Relaxed structures from a DFT study of AlMe3 adsorbed on Si(111), with one CH3 on each top Si atom

They can include metastable forms and reference structures, such as a clean host or a free molecule. Learned potentials proposed many of the starting structures, and made any amorphous part.

A slab (AlC12H45Si54), relaxed in r2SCAN+rVV10 with the first 27 atoms held:
112
Lattice="11.531 0 0 -5.7655 9.9862 0 0 0 32" pbc="T T F"
H 1.919 1.111 5
H 5.762 1.111 5
H 9.606 1.111 5
H -0.003 4.44 5
H 3.841 4.44 5
H 7.684 4.44 5
H -1.925 7.769 5
H 1.919 7.769 5
H 5.762 7.769 5
Si 1.922 1.11 6.495
Si 5.766 1.11 6.495
Si 9.609 1.11 6.495
Si 0 4.438 6.495
Si 3.844 4.438 6.495
Si 7.687 4.438 6.495
Si -1.922 7.767 6.495
Si 1.922 7.767 6.495
Si 5.766 7.767 6.495
Si 0 0 7.28
Si 3.844 0 7.28
Si 7.687 0 7.28
Si -1.922 3.329 7.28
Si 1.922 3.329 7.28
Si 5.766 3.329 7.28
Si -3.844 6.657 7.28
Si 0 6.657 7.28
Si 3.844 6.657 7.28
Si -0.001 0.001 9.629
Si 3.843 0.001 9.629
Si 7.686 0.001 9.629
Si -1.923 3.329 9.628
Si 1.922 3.329 9.628
Si 5.765 3.33 9.629
Si -3.844 6.658 9.629
Si 0 6.659 9.628
Si 3.843 6.658 9.629
Si 0 2.221 10.412
Si 3.844 2.22 10.415
Si 7.687 2.219 10.415
Si -1.921 5.548 10.413
Si 1.921 5.548 10.413
Si 5.765 5.549 10.415
Si -3.844 8.877 10.414
Si -0.001 8.877 10.415
Si 3.844 8.877 10.414
Si 0 2.221 12.761
Si 3.846 2.22 12.765
Si 7.685 2.218 12.765
Si -1.921 5.547 12.762
Si 1.92 5.548 12.762
Si 5.765 5.544 12.766
Si -3.84 8.88 12.765
Si -0.002 8.879 12.765
Si 3.839 8.88 12.765
Si 5.766 7.769 13.544
Si 1.922 1.114 13.552
Si 5.766 1.11 13.561
Si 9.611 1.113 13.555
Si 0 4.439 13.556
Si 3.841 4.439 13.556
Si 7.69 4.437 13.554
Si -1.92 7.765 13.555
Si 1.919 7.766 13.554
C 1.92 1.115 15.456
C 5.768 1.113 15.466
C 9.619 1.113 15.46
C 0.002 4.44 15.461
C 3.841 4.449 15.461
C 7.692 4.444 15.458
C -1.924 7.761 15.46
C 1.924 7.765 15.457
C 5.768 7.772 15.465
H 10.244 0.307 15.846
H 0.907 1.007 15.846
H 2.332 2.046 15.85
H 4.228 5.394 15.845
H 8.107 5.376 15.844
H 2.525 6.941 15.846
H 6.37 6.937 15.834
H -2.935 7.623 15.847
H 4.744 7.669 15.834
H 6.191 8.712 15.83
H 2.518 0.293 15.853
H 6.378 0.297 15.858
H 4.757 0.993 15.86
H 8.613 0.976 15.859
H 6.17 2.049 15.856
H 10.011 2.054 15.85
H 0.603 3.617 15.852
H 4.464 3.647 15.86
H 8.293 3.623 15.854
H -1.011 4.331 15.853
H 2.831 4.318 15.854
H 6.682 4.339 15.856
H 0.415 5.372 15.852
H -1.304 6.953 15.852
H 0.913 7.656 15.854
H -1.541 8.703 15.857
H 2.338 8.694 15.853
H 5.369 5.261 18.028
H -3.377 8.735 18.012
H 3.768 9.421 18.042
H 1.253 0.082 18.242
H 7.095 5.575 18.235
H 3.169 7.768 18.219
Al 5.763 7.799 18.397
C 6.097 5.878 18.563
C 3.931 8.472 18.561
C -4.271 9.05 18.557
H 6.017 5.592 19.619
H 3.721 8.666 19.621
H -3.975 9.114 19.611

A slab (AlC12H45Si54), relaxed in r2SCAN+rVV10 with the first 27 atoms held:
112
Lattice="11.531 0 0 -5.7655 9.9862 0 0 0 32" pbc="T T F"
H 1.919 1.111 5
H 5.762 1.111 5
H 9.606 1.111 5
H -0.003 4.44 5
H 3.841 4.44 5
H 7.684 4.44 5
H -1.925 7.769 5
H 1.919 7.769 5
H 5.762 7.769 5
Si 1.922 1.11 6.495
Si 5.766 1.11 6.495
Si 9.609 1.11 6.495
Si 0 4.438 6.495
Si 3.844 4.438 6.495
Si 7.687 4.438 6.495
Si -1.922 7.767 6.495
Si 1.922 7.767 6.495
Si 5.766 7.767 6.495
Si 0 0 7.28
Si 3.844 0 7.28
Si 7.687 0 7.28
Si -1.922 3.329 7.28
Si 1.922 3.329 7.28
Si 5.766 3.329 7.28
Si -3.844 6.657 7.28
Si 0 6.657 7.28
Si 3.844 6.657 7.28
Si 0 0.001 9.628
Si 3.843 0.001 9.629
Si 7.686 0.001 9.628
Si -1.922 3.33 9.628
Si 1.921 3.33 9.629
Si 5.766 3.329 9.629
Si -3.844 6.659 9.629
Si -0.001 6.658 9.629
Si 3.843 6.659 9.629
Si -0.001 2.22 10.413
Si 3.844 2.221 10.414
Si 7.688 2.219 10.413
Si -1.922 5.549 10.415
Si 1.922 5.548 10.415
Si 5.765 5.548 10.414
Si -3.843 8.877 10.415
Si 0 8.877 10.415
Si 3.844 8.878 10.413
Si -0.001 2.219 12.762
Si 3.843 2.215 12.765
Si 7.688 2.218 12.762
Si -1.922 5.55 12.765
Si 1.918 5.551 12.765
Si 5.769 5.55 12.765
Si -3.842 8.876 12.765
Si -0.002 8.876 12.765
Si 3.844 8.878 12.761
Si 3.844 4.438 13.544
Si 1.919 1.109 13.554
Si 5.768 1.109 13.554
Si 9.61 1.11 13.556
Si -0.001 4.437 13.555
Si 7.69 4.436 13.554
Si -1.921 7.767 13.562
Si 1.923 7.771 13.553
Si 5.766 7.77 13.554
C 1.921 1.119 15.459
C 5.768 1.116 15.459
C 9.611 1.112 15.462
C 0.005 4.438 15.459
C 3.846 4.443 15.466
C 7.685 4.434 15.458
C -1.919 7.769 15.466
C 1.932 7.77 15.458
C 5.765 7.77 15.459
H 6.185 2.047 15.846
H 2.313 2.063 15.841
H 0.604 3.613 15.849
H 4.447 3.609 15.837
H 2.822 4.342 15.835
H 6.673 4.3 15.844
H 4.27 5.383 15.828
H 2.557 6.963 15.842
H 2.323 8.711 15.849
H 2.542 0.316 15.858
H 6.366 0.293 15.855
H 10.215 0.292 15.853
H 0.912 0.993 15.854
H 4.757 1.013 15.855
H 8.599 1.001 15.854
H 10.022 2.046 15.85
H 8.302 3.624 15.851
H -1.006 4.332 15.857
H 0.422 5.367 15.852
H 8.071 5.375 15.855
H 6.361 6.946 15.855
H -1.307 6.955 15.858
H -2.93 7.645 15.859
H 0.926 7.631 15.858
H 4.751 7.665 15.85
H -1.52 8.706 15.857
H 6.18 8.7 15.852
H 3.261 1.944 18.088
H 6.323 5.197 18.082
H 1.976 6.223 18.087
H 5.014 2.142 18.195
H 1.27 4.607 18.193
H 5.278 6.617 18.202
Al 3.853 4.455 18.404
C 4.058 2.516 18.57
C 2.07 5.248 18.572
C 5.432 5.6 18.572
H 4.02 2.253 19.635
H 1.855 5.416 19.634
H 5.686 5.693 19.635

A slab (AlC12H45Si54), relaxed in r2SCAN+rVV10 with the first 27 atoms held:
112
Lattice="11.531 0 0 -5.7655 9.9862 0 0 0 32" pbc="T T F"
H 1.919 1.111 5
H 5.762 1.111 5
H 9.606 1.111 5
H -0.003 4.44 5
H 3.841 4.44 5
H 7.684 4.44 5
H -1.925 7.769 5
H 1.919 7.769 5
H 5.762 7.769 5
Si 1.922 1.11 6.495
Si 5.766 1.11 6.495
Si 9.609 1.11 6.495
Si 0 4.438 6.495
Si 3.844 4.438 6.495
Si 7.687 4.438 6.495
Si -1.922 7.767 6.495
Si 1.922 7.767 6.495
Si 5.766 7.767 6.495
Si 0 0 7.28
Si 3.844 0 7.28
Si 7.687 0 7.28
Si -1.922 3.329 7.28
Si 1.922 3.329 7.28
Si 5.766 3.329 7.28
Si -3.844 6.657 7.28
Si 0 6.657 7.28
Si 3.844 6.657 7.28
Si -0.001 0.001 9.629
Si 3.843 0 9.629
Si 7.686 0.001 9.628
Si -1.922 3.33 9.629
Si 1.922 3.33 9.629
Si 5.766 3.328 9.629
Si -0.001 6.657 9.628
Si 3.844 6.658 9.628
Si 7.685 6.658 9.629
Si 0.001 2.219 10.414
Si 3.843 2.219 10.414
Si 7.689 2.219 10.414
Si -1.923 5.55 10.414
Si 1.923 5.549 10.413
Si 5.765 5.546 10.414
Si -3.844 8.878 10.414
Si 0 8.876 10.413
Si 3.843 8.877 10.413
Si -0.004 2.222 12.765
Si 3.848 2.219 12.765
Si 7.691 2.22 12.764
Si 1.921 5.548 12.762
Si 5.764 5.542 12.764
Si -1.926 5.55 12.764
Si -3.846 8.871 12.765
Si 0.001 8.875 12.762
Si 3.842 8.875 12.762
Si 1.922 1.109 13.545
Si 5.772 1.108 13.55
Si 9.611 1.106 13.558
Si -0.002 4.443 13.55
Si 3.841 4.437 13.558
Si 7.688 4.437 13.559
Si -1.92 7.768 13.558
Si 1.922 7.766 13.557
Si 5.762 7.761 13.55
C 1.923 1.11 15.468
C 5.771 1.105 15.453
C 9.621 1.114 15.464
C 0.004 4.446 15.452
C 3.844 4.429 15.464
C 7.689 4.439 15.464
C -1.928 7.774 15.464
C 1.923 7.768 15.462
C 5.76 7.767 15.452
H 2.537 0.283 15.835
H 6.377 0.286 15.846
H 0.9 0.992 15.834
H 4.76 0.986 15.843
H 2.332 2.055 15.833
H 10.026 2.053 15.845
H 0.614 3.63 15.842
H 4.455 3.609 15.847
H 0.411 5.38 15.844
H -2.943 7.656 15.848
H 4.749 7.652 15.846
H 6.163 8.703 15.84
H 10.231 0.299 15.859
H 8.611 1 15.863
H 6.171 2.038 15.852
H 8.3 3.624 15.857
H -1.003 4.325 15.855
H 2.833 4.308 15.86
H 6.678 4.318 15.857
H 4.249 5.361 15.861
H 8.09 5.376 15.855
H 2.525 6.945 15.854
H -1.323 6.958 15.863
H 6.37 6.955 15.854
H 0.911 7.66 15.854
H -1.527 8.71 15.857
H 2.336 8.7 15.852
H -0.291 2.42 18.021
H 4.157 2.366 18.02
H -3.877 8.527 18.023
H 4.474 0.644 18.258
H 1.042 3.555 18.259
H 6.003 9.114 18.257
Al 1.918 1.109 18.396
C 3.833 1.475 18.566
C 0.643 2.585 18.566
C -4.489 9.253 18.566
H 4.061 1.667 19.622
H 0.363 2.685 19.622
H -4.438 8.96 19.622

A slab (AlC12H45Si54), relaxed in r2SCAN+rVV10 with the first 27 atoms held:
112
Lattice="11.531 0 0 -5.7655 9.9862 0 0 0 32" pbc="T T F"
H 1.919 1.111 5
H 5.762 1.111 5
H 9.606 1.111 5
H -0.003 4.44 5
H 3.841 4.44 5
H 7.684 4.44 5
H -1.925 7.769 5
H 1.919 7.769 5
H 5.762 7.769 5
Si 1.922 1.11 6.495
Si 5.766 1.11 6.495
Si 9.609 1.11 6.495
Si 0 4.438 6.495
Si 3.844 4.438 6.495
Si 7.687 4.438 6.495
Si -1.922 7.767 6.495
Si 1.922 7.767 6.495
Si 5.766 7.767 6.495
Si 0 0 7.28
Si 3.844 0 7.28
Si 7.687 0 7.28
Si -1.922 3.329 7.28
Si 1.922 3.329 7.28
Si 5.766 3.329 7.28
Si -3.844 6.657 7.28
Si 0 6.657 7.28
Si 3.844 6.657 7.28
Si 0.001 0.003 9.629
Si 3.845 0.002 9.628
Si 7.689 0 9.629
Si -1.923 3.33 9.629
Si 1.922 3.329 9.628
Si 5.767 3.33 9.628
Si -3.844 6.659 9.629
Si 0.001 6.658 9.629
Si 3.844 6.659 9.628
Si -0.001 2.222 10.413
Si 3.846 2.221 10.413
Si 7.688 2.218 10.414
Si 1.923 5.547 10.413
Si 5.766 5.55 10.414
Si -1.921 5.55 10.414
Si -3.842 8.877 10.414
Si 0.001 8.877 10.413
Si 3.848 8.878 10.413
Si -0.003 2.224 12.762
Si 3.846 2.221 12.762
Si 7.688 2.215 12.763
Si -1.923 5.544 12.765
Si 1.924 5.547 12.762
Si 5.766 5.549 12.763
Si -3.845 8.882 12.764
Si 0.007 8.878 12.763
Si 3.851 8.879 12.762
Si 1.921 1.117 13.547
Si 7.685 4.434 13.55
Si -1.919 7.769 13.543
Si 1.932 7.766 13.546
Si 5.765 1.109 13.558
Si 9.611 1.11 13.558
Si 0.002 4.442 13.559
Si 3.846 4.439 13.556
Si 5.77 7.766 13.559
C 1.926 1.122 15.448
C 1.935 7.764 15.447
C 5.767 1.1 15.464
C 9.613 1.111 15.463
C -0.006 4.45 15.465
C 3.848 4.441 15.462
C 7.684 4.438 15.452
C -1.913 7.775 15.466
C 5.785 7.773 15.466
H 2.541 0.312 15.84
H 6.369 0.275 15.848
H 0.918 0.994 15.849
H 2.325 2.059 15.84
H -1.022 4.34 15.85
H 6.674 4.32 15.847
H 8.084 5.375 15.841
H 2.545 6.949 15.84
H -1.295 6.951 15.832
H 0.925 7.64 15.839
H -2.933 7.655 15.839
H -1.504 8.724 15.824
H 2.33 8.7 15.845
H 6.198 8.709 15.848
H 10.225 0.296 15.854
H 4.754 0.99 15.858
H 8.602 0.99 15.856
H 6.18 2.029 15.861
H 10.014 2.048 15.853
H 0.594 3.631 15.865
H 4.449 3.618 15.853
H 8.296 3.627 15.851
H 2.836 4.333 15.855
H 0.402 5.384 15.856
H 4.262 5.372 15.851
H 6.391 6.954 15.856
H 4.776 7.663 15.868
H 0.497 8.851 18.044
H -2.144 5.258 18.052
H -3.937 9.346 18.072
H 3.287 0.35 18.198
H 7.8 6.018 18.21
H 0.637 7.097 18.211
Al -1.859 7.816 18.379
C -2.695 6.056 18.557
C 0.084 7.976 18.553
C -2.961 9.424 18.559
H -2.716 5.785 19.62
H 0.328 8.099 19.616
H -3.165 9.585 19.625
